Relaxed point defects in AgCuHgSiSe4 (I-4)

Each is one defect in a periodic cell, named by the atoms that it adds and removes. Nearby atoms may have rearranged, and its site needn't be the most stable one. Unless it was free, the lattice is the bulk crystal's, which may come from another functional.

As in place of one Se atom (Ag6AsCu6Hg6Se23Si6, charge +1), loosely relaxed in r2SCAN:
48
Lattice="2.9323 -8.797 -5.6034 2.9323 8.797 -5.6034 8.797 -2.9323 5.6034" pbc="T T T"
Hg 5.883 -2.941 -8.445
Hg 5.86 2.853 -8.426
Se 4.311 -4.657 -7.017
Se 7.447 -1.226 -7.031
Se 4.291 1.165 -7.009
Cu 5.859 -5.831 -5.627
Ag 14.643 -2.957 -5.585
Ag 8.823 -2.928 -5.551
Cu 5.893 -0.011 -5.648
Ag 3.003 -2.877 -5.544
Ag 2.934 2.893 -5.548
As 7.077 1.552 -4.35
Se 4.697 -7.441 -4.229
Se 7.077 -4.329 -4.195
Se 12.901 -4.344 -4.205
Se 4.727 -1.484 -4.153
Se 10.539 -1.523 -4.178
Se 4.687 4.305 -4.214
Hg 8.705 0.173 -2.986
Si 5.879 -8.825 -2.83
Hg 8.831 -5.904 -2.824
Si 5.931 -2.919 -2.792
Si 11.704 -2.947 -2.824
Si 5.901 2.891 -2.833
Si 11.763 2.881 -2.776
Hg 2.925 0.02 -2.722
Hg 8.786 5.85 -2.721
Se 4.484 -4.127 -1.466
Se 10.354 -9.987 -1.384
Se 7.248 -7.614 -1.416
Se 10.349 -4.164 -1.401
Se 1.405 -1.738 -1.382
Se 7.32 -1.722 -1.417
Se 10.396 1.699 -1.389
Se 4.494 1.751 -1.389
Se 7.239 4.106 -1.378
Cu 8.807 -8.773 -0.009
Ag 5.88 -5.836 -0.01
Cu 2.961 -2.96 -0.028
Cu 8.765 -2.984 0.002
Ag 5.874 -0.039 -0.039
Cu 8.812 2.901 -0.045
Se 10.041 -7.246 1.392
Se 4.153 -1.411 1.395
Se 9.975 -1.428 1.416
Se 7.61 1.344 1.371
Se 7.607 -4.521 1.462
Si 8.8 -0.014 2.797

Sb in place of one Se atom (Ag6Cu6Hg6SbSe23Si6, charge -1), loosely relaxed in r2SCAN:
48
Lattice="2.9323 -8.797 -5.6034 2.9323 8.797 -5.6034 8.797 -2.9323 5.6034" pbc="T T T"
Hg 5.81 -2.984 -8.443
Si 8.809 -0.037 -8.418
Hg 5.859 2.898 -8.328
Se 7.425 -1.275 -7.066
Se 4.266 -4.659 -6.983
Se 4.288 1.135 -7.001
Cu 5.806 -0.16 -5.721
Cu 5.785 -5.827 -5.556
Ag 2.982 2.936 -5.566
Ag 8.761 -2.892 -5.482
Sb 7.074 1.563 -4.463
Se 4.654 -7.449 -4.179
Se 7.029 -4.33 -4.172
Se 12.922 -4.337 -4.22
Se 4.638 -1.59 -4.198
Se 10.562 -1.538 -4.198
Se 4.667 4.372 -4.167
Hg 8.681 0.093 -2.986
Si 11.717 -2.947 -2.85
Hg 8.83 -5.921 -2.845
Si 5.851 -2.938 -2.78
Si 11.761 2.921 -2.761
Si 5.858 2.96 -2.765
Hg 8.785 5.772 -2.767
Hg 3.014 0.029 -2.736
Se 10.335 -9.992 -1.423
Se 7.256 -7.598 -1.426
Se 4.478 -4.136 -1.394
Se 10.331 -4.142 -1.449
Se 7.225 -1.759 -1.385
Se 1.425 -1.709 -1.387
Se 10.398 1.731 -1.386
Se 4.438 1.819 -1.32
Se 7.205 4.169 -1.303
Cu 8.848 -2.887 -0.056
Cu 8.821 2.933 -0.061
Cu 8.794 -8.775 -0.03
Ag 11.661 -5.859 0.031
Ag 6.009 -5.743 0.037
Cu 2.952 -2.911 -0.006
Ag 5.858 0.023 -0.036
Ag 11.714 5.868 -0.008
Se 9.986 -7.28 1.438
Se 7.722 -4.421 1.444
Se 4.172 -1.395 1.404
Se 10.031 -1.391 1.414
Se 7.65 1.355 1.36
Si 8.806 -0.023 2.787

Sb in place of one Se atom (Ag6Cu6Hg6SbSe23Si6, charge +1), loosely relaxed in r2SCAN:
48
Lattice="2.9323 -8.797 -5.6034 2.9323 8.797 -5.6034 8.797 -2.9323 5.6034" pbc="T T T"
Hg 5.784 -2.961 -8.474
Hg 5.843 2.883 -8.427
Se 7.481 -1.319 -7.082
Se 4.256 -4.649 -7
Se 4.281 1.178 -7.024
Cu 5.815 -0.207 -5.84
Cu 5.802 -5.805 -5.608
Ag 14.635 -2.968 -5.568
Ag 8.813 -2.937 -5.464
Ag 3.03 -2.82 -5.499
Ag 2.943 2.87 -5.499
Sb 7.126 1.533 -4.506
Se 4.665 -7.434 -4.216
Se 7.044 -4.333 -4.177
Se 12.874 -4.34 -4.213
Se 10.561 -1.531 -4.177
Se 4.649 4.348 -4.204
Se 4.735 -1.407 -4.103
Hg 8.76 0.13 -2.934
Si 5.867 -8.823 -2.845
Hg 8.851 -5.877 -2.815
Si 11.692 -2.954 -2.817
Si 5.925 -2.895 -2.784
Si 11.747 2.89 -2.761
Si 5.836 2.966 -2.786
Hg 2.852 0.093 -2.66
Hg 8.716 5.912 -2.668
Se 4.463 -4.098 -1.469
Se 10.353 -9.995 -1.368
Se 7.279 -7.664 -1.429
Se 10.344 -4.153 -1.378
Se 1.394 -1.733 -1.372
Se 7.32 -1.732 -1.397
Se 10.418 1.686 -1.353
Se 4.462 1.789 -1.35
Se 7.223 4.125 -1.342
Ag 6.07 -5.724 -0.187
Ag 5.87 -0.026 -0.069
Cu 8.843 -8.772 0.025
Cu 8.723 -3.013 0.032
Cu 2.955 -2.941 -0.015
Cu 8.807 2.891 -0.049
Se 10.037 -7.209 1.391
Se 4.149 -1.387 1.371
Se 9.938 -1.421 1.409
Se 7.589 1.351 1.368
Se 7.565 -4.493 1.522
Si 8.766 -0.01 2.799

Sb in place of one Se atom (Ag6Cu6Hg6SbSe23Si6, atomic moments summing to 0.7 μB), loosely relaxed in r2SCAN:
48
Lattice="2.9323 -8.797 -5.6034 2.9323 8.797 -5.6034 8.797 -2.9323 5.6034" pbc="T T T"
Hg 5.783 -2.974 -8.45
Hg 5.855 2.901 -8.379
Se 7.464 -1.309 -7.073
Se 4.261 -4.656 -6.981
Se 4.278 1.165 -7.022
Cu 5.801 -0.199 -5.805
Cu 5.79 -5.825 -5.572
Ag 14.645 -2.944 -5.592
Ag 2.948 -2.871 -5.529
Ag 8.793 -2.927 -5.463
Ag 2.968 2.913 -5.533
Sb 7.083 1.543 -4.479
Se 4.658 -7.445 -4.19
Se 7.033 -4.336 -4.168
Se 12.899 -4.338 -4.221
Se 10.564 -1.534 -4.184
Se 4.655 4.37 -4.183
Se 4.689 -1.496 -4.144
Hg 8.728 0.117 -2.95
Si 5.876 -8.834 -2.832
Hg 8.849 -5.89 -2.83
Si 11.703 -2.957 -2.834
Si 5.894 -2.913 -2.773
Si 11.746 2.909 -2.769
Si 5.833 2.978 -2.762
Hg 2.923 0.057 -2.698
Hg 8.761 5.846 -2.725
Se 10.347 -9.997 -1.397
Se 7.285 -7.645 -1.44
Se 4.459 -4.104 -1.425
Se 10.339 -4.143 -1.405
Se 1.399 -1.72 -1.386
Se 7.281 -1.744 -1.387
Se 10.408 1.707 -1.37
Se 4.448 1.8 -1.335
Se 7.225 4.149 -1.325
Ag 6.038 -5.754 -0.139
Ag 5.867 0.003 -0.055
Cu 8.813 2.904 -0.052
Cu 8.827 -8.781 0
Cu 2.942 -2.907 -0.005
Cu 8.797 -2.943 0.003
Se 10.01 -7.243 1.413
Se 4.165 -1.388 1.383
Se 9.991 -1.4 1.415
Se 7.618 1.353 1.371
Se 7.624 -4.469 1.467
Si 8.788 -0.016 2.797

B in place of one Si atom (Ag6BCu6Hg6Se24Si5, charge -1), relaxed in r2SCAN:
48
Lattice="2.9323 -8.797 -5.6034 2.9323 8.797 -5.6034 8.797 -2.9323 5.6034" pbc="T T T"
Hg 5.989 -3.045 -8.464
Se 4.279 -4.668 -7.015
Se 7.374 -1.134 -7.014
Se 4.283 1.219 -7.014
Cu 5.929 -5.832 -5.712
Ag 8.801 -2.941 -5.692
Ag 2.921 -2.925 -5.581
Ag 14.64 -2.944 -5.579
Cu 5.855 0.101 -5.571
Cu 5.848 5.831 -5.556
Ag 8.739 2.919 -5.488
Ag 2.959 2.968 -5.501
Se 4.72 -7.405 -4.261
Se 12.908 -4.366 -4.196
Se 7.075 -4.322 -4.209
Se 4.694 -1.558 -4.213
Se 10.501 -1.549 -4.21
Se 6.932 1.668 -4.086
Se 4.811 4.182 -4.114
Si 5.865 -8.793 -2.815
Hg 2.99 -5.907 -2.803
Hg 8.815 -5.896 -2.801
Si 5.875 -2.947 -2.812
Si 11.725 -2.939 -2.833
Hg 8.716 0.095 -2.846
B 5.861 2.922 -2.817
Hg 3.06 0.064 -2.693
Hg 8.708 5.721 -2.716
Se 4.609 1.873 -1.511
Se 7.098 4.002 -1.493
Se 10.305 -10.024 -1.43
Se 7.216 -7.572 -1.382
Se 4.49 -4.126 -1.395
Se 10.343 -4.118 -1.407
Se 1.421 -1.733 -1.393
Se 7.231 -1.726 -1.398
Se 10.378 1.741 -1.387
Cu 8.738 2.954 -0.093
Cu 8.784 -8.79 -0.027
Cu 8.792 -2.905 -0.024
Ag 5.802 0.057 -0.043
Se 10.003 -7.28 1.415
Se 7.639 -4.489 1.409
Se 4.137 -1.379 1.413
Se 9.997 -1.412 1.429
Se 7.607 1.36 1.38
Si 8.828 -5.871 2.805
Si 8.782 -0.031 2.79

Ti in place of one Si atom (Ag6Cu6Hg6Se24Si5Ti), loosely relaxed in r2SCAN:
48
Lattice="2.9323 -8.797 -5.6034 2.9323 8.797 -5.6034 8.797 -2.9323 5.6034" pbc="T T T"
Hg 5.838 -2.944 -8.395
Si 8.802 -0.025 -8.415
Hg 5.866 2.915 -8.347
Se 4.31 -4.665 -6.986
Se 7.443 -1.244 -7.022
Se 4.297 1.192 -6.964
Cu 5.886 -0.051 -5.669
Cu 5.831 -5.879 -5.583
Ag 14.643 -2.906 -5.589
Ag 8.762 2.91 -5.593
Ag 8.814 -2.94 -5.541
Se 4.617 4.417 -4.275
Se 4.649 -7.43 -4.168
Se 7.057 -4.343 -4.192
Se 12.942 -4.303 -4.179
Se 4.686 -1.571 -4.225
Se 10.586 -1.558 -4.206
Se 7.111 1.41 -4.239
Hg 8.816 -5.902 -2.792
Si 5.869 -2.945 -2.809
Si 11.74 -2.943 -2.785
Hg 2.944 -0.053 -2.79
Hg 8.858 -0.057 -2.804
Ti 5.868 2.93 -2.836
Se 10.361 -9.949 -1.403
Se 7.239 -7.604 -1.403
Se 4.47 -4.107 -1.393
Se 10.331 -4.121 -1.403
Se 1.326 -1.699 -1.431
Se 7.23 -1.722 -1.398
Se 4.393 1.686 -1.367
Se 10.333 1.753 -1.421
Se 7.333 4.21 -1.385
Cu 2.888 -2.862 -0.07
Cu 8.8 -8.764 -0.02
Ag 11.705 -5.856 0.012
Cu 8.786 -2.902 -0.026
Ag 5.844 0.013 0.038
Ag 11.696 0.025 0.02
Cu 8.827 2.975 -0.011
Se 9.998 -7.262 1.416
Se 7.597 -4.487 1.362
Se 4.124 -1.403 1.394
Se 9.995 -1.394 1.405
Se 7.631 1.393 1.375
Si 8.778 -5.869 2.765
Hg 5.93 -2.894 2.818
Si 8.817 0.009 2.78

Bi in place of one Si atom (Ag6BiCu6Hg6Se24Si5, charge -1), loosely relaxed in r2SCAN:
48
Lattice="2.9323 -8.797 -5.6034 2.9323 8.797 -5.6034 8.797 -2.9323 5.6034" pbc="T T T"
Ag 5.825 0.043 -11.132
Hg 5.998 -3.127 -8.485
Si 8.798 -0.071 -8.412
Hg 5.76 2.889 -8.275
Se 7.437 -1.327 -7.073
Se 4.333 -4.633 -6.99
Se 4.24 1.158 -6.895
Cu 5.875 -0.125 -5.756
Ag 2.922 -2.905 -5.576
Cu 5.712 -5.871 -5.504
Ag 8.735 -2.836 -5.389
Se 7.356 1.297 -4.613
Se 4.549 4.472 -4.618
Se 7.028 -4.365 -4.183
Se 10.689 -1.556 -4.205
Se 4.68 -1.539 -4.214
Se 4.58 -7.428 -4.053
Se 13.039 -4.353 -4.075
Hg 8.789 -0.126 -2.993
Hg 8.852 -5.941 -2.848
Si 11.775 -2.98 -2.786
Si 5.863 -2.928 -2.829
Bi 5.883 2.825 -2.795
Hg 2.948 -0.014 -2.74
Hg 8.906 5.828 -2.707
Se 10.206 1.77 -1.56
Se 7.28 -7.634 -1.455
Se 1.245 -1.651 -1.48
Se 10.416 -9.942 -1.417
Se 10.331 -4.151 -1.435
Se 4.439 -4.061 -1.44
Se 7.268 -1.734 -1.44
Se 7.44 4.419 -1.102
Se 4.213 1.417 -0.99
Ag 5.944 -5.751 -0.16
Cu 2.92 -2.719 -0.19
Cu 8.852 -8.745 -0.061
Cu 8.835 -2.896 -0.059
Ag 11.535 0.074 -0.115
Cu 8.913 3.003 0.043
Ag 5.959 -0.134 0.163
Se 7.616 -4.44 1.32
Se 9.998 -7.244 1.412
Se 10.023 -1.398 1.394
Se 7.703 1.382 1.359
Se 4.122 -1.474 1.453
Si 8.737 -5.859 2.74
Si 8.869 0.007 2.785

Bi in place of one Si atom (Ag6BiCu6Hg6Se24Si5, atomic moments summing to 0.8 μB), loosely relaxed in r2SCAN:
48
Lattice="2.9323 -8.797 -5.6034 2.9323 8.797 -5.6034 8.797 -2.9323 5.6034" pbc="T T T"
Hg 5.955 -3.083 -8.448
Si 8.814 -0.064 -8.415
Hg 5.788 2.917 -8.299
Se 7.439 -1.305 -7.061
Se 4.324 -4.64 -6.987
Se 4.26 1.177 -6.941
Cu 5.865 -0.106 -5.759
Ag 2.926 -2.901 -5.582
Cu 5.723 -5.882 -5.509
Ag 14.621 -2.892 -5.542
Ag 8.732 -2.845 -5.39
Se 7.314 1.304 -4.573
Se 4.547 4.454 -4.56
Se 7.03 -4.367 -4.174
Se 10.68 -1.553 -4.23
Se 4.678 -1.535 -4.211
Se 4.598 -7.445 -4.085
Se 13.018 -4.348 -4.108
Hg 8.803 -0.15 -2.957
Hg 8.86 -5.928 -2.828
Si 11.762 -2.973 -2.799
Si 5.866 -2.925 -2.827
Hg 2.93 -0.043 -2.753
Bi 5.899 2.844 -2.797
Se 1.251 -1.68 -1.454
Se 10.218 1.76 -1.546
Se 10.408 -9.946 -1.413
Se 7.273 -7.624 -1.446
Se 4.45 -4.071 -1.436
Se 10.337 -4.141 -1.432
Se 7.26 -1.732 -1.424
Se 4.245 1.482 -1.057
Se 7.428 4.398 -1.119
Cu 2.911 -2.762 -0.166
Cu 8.851 -8.739 -0.066
Ag 5.932 -5.77 -0.133
Cu 8.835 -2.894 -0.055
Ag 11.553 0.059 -0.118
Cu 8.888 2.996 0.041
Ag 5.938 -0.109 0.149
Se 7.624 -4.45 1.323
Se 10.006 -7.246 1.401
Se 4.13 -1.475 1.446
Se 10.031 -1.406 1.4
Se 7.69 1.377 1.373
Si 8.747 -5.875 2.737
Si 8.866 -0.003 2.785
Hg 5.998 -2.961 2.871

N in place of one Se atom (Ag6Cu6Hg6NSe23Si6, charge +1), loosely relaxed in r2SCAN:
48
Lattice="2.9323 -8.797 -5.6034 2.9323 8.797 -5.6034 8.797 -2.9323 5.6034" pbc="T T T"
Si 8.763 0.032 -8.365
Hg 5.475 -2.522 -7.859
Se 4.311 1.195 -7.063
Se 4.372 -4.755 -6.97
Se 7.343 -0.958 -6.797
Ag 8.757 -2.908 -5.757
Cu 5.977 -5.915 -5.58
Ag 3.088 -2.823 -5.609
Cu 6.072 0.611 -5.318
Ag 8.359 2.504 -5.314
Se 5.008 3.854 -4.583
Se 12.916 -4.329 -4.26
Se 10.583 -1.587 -4.341
N 6.371 2.203 -4.302
Se 4.686 -7.407 -4.21
Se 7.141 -4.306 -4.236
Se 4.863 -1.41 -4.24
Si 5.942 -2.914 -2.862
Si 11.74 -2.925 -2.875
Hg 2.99 -5.822 -2.765
Hg 2.968 -0.092 -2.813
Si 5.924 2.803 -2.771
Hg 8.784 -5.862 -2.716
Hg 9.137 -0.31 -2.546
Se 7.264 4.11 -1.463
Se 10.34 -9.987 -1.418
Se 4.641 -4.121 -1.414
Se 10.375 -4.097 -1.417
Se 1.365 -1.777 -1.4
Se 7.245 -1.686 -1.366
Se 4.533 1.643 -1.396
Se 10.308 1.767 -1.426
Se 7.161 -7.527 -1.316
Cu 8.835 -8.698 -0.064
Cu 2.949 -3.022 -0.105
Ag 11.606 -0.051 -0.079
Cu 8.734 -2.987 -0.004
Ag 0.023 0.018 -0.008
Cu 8.714 2.928 0.019
Ag 5.773 -0.1 0.198
Se 7.519 -4.657 1.279
Se 10.078 -7.217 1.36
Se 9.973 -1.458 1.417
Se 7.575 1.36 1.427
Se 3.996 -1.491 1.513
Si 8.812 -5.896 2.737
Hg 5.989 -2.975 2.719
Si 8.807 -0.022 2.779

N in place of one Se atom (Ag6Cu6Hg6NSe23Si6, charge +3), loosely relaxed in r2SCAN:
48
Lattice="2.9323 -8.797 -5.6034 2.9323 8.797 -5.6034 8.797 -2.9323 5.6034" pbc="T T T"
Si 8.743 0.032 -8.364
Hg 5.403 -2.566 -7.842
Se 4.352 1.219 -7.037
Se 4.327 -4.77 -6.914
Se 7.346 -1.017 -6.81
Ag 8.828 -2.9 -5.67
Cu 5.976 -5.893 -5.551
Ag 3.102 -2.772 -5.572
Cu 6.243 0.602 -5.386
Ag 8.323 2.352 -5.396
Se 5.104 3.772 -4.657
Se 10.61 -1.557 -4.275
N 6.354 2.233 -4.337
Se 4.673 -7.415 -4.217
Se 7.15 -4.287 -4.218
Se 12.917 -4.326 -4.234
Se 4.888 -1.375 -4.222
Hg 2.963 -5.816 -2.856
Si 5.948 -2.888 -2.843
Si 11.756 -2.927 -2.835
Hg 2.963 -0.058 -2.841
Hg 8.84 -5.818 -2.745
Si 5.932 2.795 -2.744
Hg 9.125 -0.31 -2.494
Se 7.266 4.107 -1.469
Se 10.304 -10.02 -1.427
Se 4.641 -4.163 -1.433
Se 10.378 -4.077 -1.382
Se 1.361 -1.747 -1.439
Se 4.524 1.656 -1.401
Se 10.315 1.782 -1.414
Se 7.173 -7.519 -1.33
Se 7.227 -1.669 -1.328
Cu 2.978 -2.984 -0.182
Cu 8.832 -8.71 -0.069
Ag 11.601 -0.064 -0.098
Cu 8.712 -2.973 0.04
Ag 0.006 0.009 -0.009
Cu 8.704 2.93 0.03
Ag 5.716 -0.104 0.208
Se 10.07 -7.193 1.338
Se 7.486 -4.678 1.253
Se 9.968 -1.425 1.434
Se 7.547 1.353 1.423
Se 3.96 -1.512 1.529
Si 8.798 -5.89 2.725
Hg 5.979 -2.995 2.68
Si 8.775 -0.013 2.804

N in place of one Se atom (Ag6Cu6Hg6NSe23Si6, atomic moments summing to 0.8 μB), loosely relaxed in r2SCAN:
48
Lattice="2.9323 -8.797 -5.6034 2.9323 8.797 -5.6034 8.797 -2.9323 5.6034" pbc="T T T"
Ag 5.856 0.002 -11.18
Hg 5.938 -2.966 -8.438
Hg 5.876 2.919 -8.317
Se 4.312 -4.691 -7.029
Se 7.387 -1.109 -6.962
Se 4.369 1.153 -6.949
Cu 5.902 -5.885 -5.681
Ag 3.004 -2.883 -5.576
Ag 8.861 -2.879 -5.621
Cu 11.711 0.011 -5.609
Cu 6.315 0.387 -5.307
Ag 8.463 2.458 -5.322
Se 4.818 -1.501 -4.259
Se 4.698 4.248 -4.266
Se 4.684 -7.399 -4.213
Se 7.102 -4.335 -4.246
Se 12.916 -4.339 -4.194
Se 10.501 -1.473 -4.117
N 6.853 1.669 -3.981
Si 5.986 2.734 -3.014
Hg 8.401 0.336 -2.898
Si 5.868 -8.773 -2.794
Hg 8.832 -5.855 -2.794
Si 5.898 -2.953 -2.835
Si 11.74 -2.896 -2.815
Hg 2.986 -0.06 -2.815
Hg 8.821 5.776 -2.788
Se 7.272 -1.709 -1.454
Se 4.514 1.71 -1.5
Se 10.308 1.707 -1.472
Se 7.2 4.065 -1.484
Se 10.313 -10.006 -1.425
Se 7.219 -7.536 -1.369
Se 4.57 -4.151 -1.375
Se 10.369 -4.109 -1.395
Se 1.347 -1.745 -1.449
Cu 2.935 -2.952 -0.068
Cu 8.778 2.955 -0.064
Cu 8.724 -2.972 -0.021
Ag 5.814 -0.029 0.001
Ag 11.694 -0.029 -0.038
Se 7.496 -4.629 1.282
Se 10.048 -7.253 1.381
Se 4.091 -1.41 1.436
Se 9.96 -1.439 1.39
Se 7.592 1.36 1.38
Si 8.776 -5.893 2.733
Si 8.788 -0.033 2.774

N in place of one Se atom (Ag6Cu6Hg6NSe23Si6, charge +2, atomic moments summing to 0.8 μB), loosely relaxed in r2SCAN:
48
Lattice="2.9323 -8.797 -5.6034 2.9323 8.797 -5.6034 8.797 -2.9323 5.6034" pbc="T T T"
Si 8.75 0.03 -8.366
Hg 5.416 -2.548 -7.854
Se 4.332 1.221 -7.048
Se 4.35 -4.768 -6.937
Se 7.348 -1.011 -6.812
Ag 8.809 -2.915 -5.688
Cu 5.978 -5.91 -5.565
Ag 3.108 -2.793 -5.588
Cu 6.205 0.605 -5.387
Ag 8.315 2.39 -5.392
Se 5.062 3.805 -4.632
Se 12.916 -4.321 -4.25
Se 10.605 -1.567 -4.298
N 6.352 2.211 -4.327
Se 4.675 -7.413 -4.211
Se 7.141 -4.299 -4.225
Se 4.882 -1.38 -4.223
Hg 2.972 -5.806 -2.822
Si 5.952 -2.894 -2.848
Si 11.755 -2.925 -2.847
Hg 2.964 -0.07 -2.818
Si 5.927 2.798 -2.758
Hg 8.816 -5.832 -2.731
Hg 9.138 -0.317 -2.506
Se 7.267 4.105 -1.472
Se 10.313 -9.997 -1.422
Se 4.639 -4.137 -1.426
Se 10.382 -4.085 -1.393
Se 1.355 -1.754 -1.423
Se 4.534 1.647 -1.394
Se 10.309 1.78 -1.421
Se 7.166 -7.524 -1.325
Se 7.24 -1.679 -1.336
Cu 2.952 -3 -0.151
Cu 8.832 -8.698 -0.06
Ag 11.593 -0.05 -0.083
Cu 8.724 -2.983 0.029
Ag 0.012 0.025 -0.014
Cu 8.709 2.932 0.026
Ag 5.744 -0.111 0.216
Se 10.077 -7.192 1.345
Se 7.493 -4.674 1.257
Se 9.97 -1.443 1.431
Se 7.559 1.359 1.426
Se 3.97 -1.508 1.521
Si 8.8 -5.888 2.727
Hg 5.99 -2.986 2.7
Si 8.788 -0.017 2.794

Rh in place of one Si atom (Ag6Cu6Hg6RhSe24Si5, charge -1), loosely relaxed in r2SCAN:
48
Lattice="2.9323 -8.797 -5.6034 2.9323 8.797 -5.6034 8.797 -2.9323 5.6034" pbc="T T T"
Hg 6.009 -2.972 -8.593
Hg 5.843 2.905 -8.301
Se 4.356 -4.567 -7.065
Se 7.431 -1.183 -7.016
Se 4.259 1.181 -6.945
Cu 5.797 -5.897 -5.676
Ag 8.83 -2.975 -5.658
Ag 14.625 -2.88 -5.572
Cu 5.894 -0.023 -5.614
Ag 8.769 2.875 -5.544
Ag 2.944 3.047 -5.501
Se 7.043 -4.345 -4.259
Se 4.649 -7.392 -4.168
Se 12.939 -4.324 -4.179
Se 4.66 -1.562 -4.193
Se 10.553 -1.574 -4.23
Se 6.981 1.534 -4.217
Se 4.807 4.294 -4.222
Hg 8.698 -0.037 -3.012
Hg 8.834 -5.875 -2.902
Si 5.887 -8.776 -2.802
Si 5.861 -2.956 -2.834
Si 11.726 -2.945 -2.788
Si 11.663 2.862 -2.799
Hg 2.767 -0.208 -2.633
Rh 5.864 2.896 -2.567
Se 4.227 1.575 -1.48
Se 7.457 4.28 -1.455
Se 10.46 -9.822 -1.355
Se 7.271 -7.556 -1.408
Se 4.493 -4.126 -1.386
Se 10.313 -4.128 -1.418
Se 7.234 -1.753 -1.419
Se 10.277 1.633 -1.45
Se 1.232 -1.864 -1.271
Ag 5.775 0.026 -0.104
Cu 8.854 2.985 -0.075
Cu 8.786 -8.751 0.005
Ag 11.716 -5.847 0.003
Cu 2.964 -2.895 0.021
Cu 8.788 -2.899 -0.01
Se 7.617 1.383 1.3
Se 10.008 -7.261 1.437
Se 7.616 -4.491 1.411
Se 4.164 -1.361 1.441
Se 10.01 -1.385 1.409
Si 8.867 0.074 2.744
Hg 6.052 -2.805 2.997

Rh in place of one Si atom (Ag6Cu6Hg6RhSe24Si5, charge +1), loosely relaxed in r2SCAN:
48
Lattice="2.9323 -8.797 -5.6034 2.9323 8.797 -5.6034 8.797 -2.9323 5.6034" pbc="T T T"
Hg 5.852 -2.951 -8.46
Hg 5.851 2.933 -8.336
Se 4.335 -4.657 -6.993
Se 7.43 -1.232 -7.019
Se 4.289 1.179 -6.979
Cu 5.84 -5.899 -5.58
Ag 2.932 -2.916 -5.595
Ag 8.84 -2.941 -5.571
Ag 14.647 -2.918 -5.581
Cu 5.904 -0.038 -5.625
Se 7.1 1.478 -4.274
Se 4.636 4.391 -4.305
Se 4.648 -7.42 -4.176
Se 7.061 -4.318 -4.199
Se 12.914 -4.305 -4.208
Se 10.577 -1.551 -4.227
Se 4.676 -1.544 -4.192
Hg 8.795 -0.048 -2.891
Rh 5.838 2.928 -2.87
Si 5.871 -8.798 -2.8
Hg 8.823 -5.889 -2.831
Si 5.881 -2.924 -2.796
Si 11.713 -2.946 -2.787
Hg 2.972 0.003 -2.708
Hg 8.814 5.838 -2.712
Se 10.367 -9.973 -1.402
Se 7.271 -7.601 -1.404
Se 4.487 -4.111 -1.383
Se 10.321 -4.128 -1.401
Se 1.344 -1.718 -1.409
Se 7.244 -1.703 -1.38
Se 10.311 1.738 -1.434
Se 7.253 4.119 -1.377
Se 4.453 1.747 -1.34
Cu 8.833 -8.779 -0.027
Ag 5.883 -5.895 -0.022
Cu 2.887 -2.884 -0.044
Cu 8.795 -2.896 -0.008
Ag 5.797 -0.015 0.027
Ag 11.666 0.045 0.007
Cu 8.809 2.974 -0.026
Se 10.007 -7.259 1.406
Se 7.597 -4.472 1.399
Se 4.121 -1.413 1.424
Se 10.021 -1.402 1.426
Se 7.622 1.368 1.37
Si 8.787 -5.879 2.775
Si 8.821 0.002 2.79

Rh in place of one Si atom (Ag6Cu6Hg6RhSe24Si5, charge -3), loosely relaxed in r2SCAN:
48
Lattice="2.9323 -8.797 -5.6034 2.9323 8.797 -5.6034 8.797 -2.9323 5.6034" pbc="T T T"
Hg 6.043 -3.105 -8.478
Se 4.352 -4.698 -6.964
Se 7.38 -1.075 -7.032
Se 4.268 1.251 -6.977
Ag 8.829 -2.645 -5.65
Cu 5.939 -5.865 -5.592
Cu 5.832 0.07 -5.598
Cu 5.758 5.91 -5.576
Se 6.972 1.667 -4.285
Se 4.712 4.219 -4.301
Se 4.676 -7.346 -4.171
Se 6.976 -4.133 -4.228
Se 4.604 -1.478 -4.176
Se 10.633 -1.42 -4.194
Se 13.1 -4.245 -4.092
Hg 8.871 -5.883 -3.342
Hg 8.086 4.905 -3.105
Hg 8.614 0.075 -3.019
Si 5.905 -8.74 -2.818
Hg 2.959 -5.825 -2.768
Si 11.752 -2.895 -2.818
Si 5.803 -2.846 -2.789
Rh 6.113 3.201 -2.563
Hg 3.023 0.122 -2.549
Se 10.272 -10.134 -1.594
Se 10.307 -4.13 -1.559
Se 7.388 -7.52 -1.549
Se 10.306 1.751 -1.53
Se 1.328 -1.73 -1.414
Se 7.235 -1.676 -1.402
Se 4.483 -4.044 -1.343
Se 4.577 1.738 -1.281
Se 6.959 3.851 -0.387
Cu 8.935 -8.766 -0.161
Ag 11.737 -11.595 -0.054
Ag 5.902 -5.96 -0.097
Ag 11.732 -5.782 -0.083
Cu 8.844 -2.896 -0.074
Ag 11.627 0.085 -0.015
Cu 9.1 2.982 0.082
Ag 5.907 0.016 0.176
Se 7.686 -4.506 1.311
Se 10.061 -7.242 1.371
Se 10.077 -1.473 1.427
Se 4.083 -1.354 1.426
Se 7.896 1.25 1.4
Si 8.819 -5.849 2.727
Si 8.882 -0.153 2.878
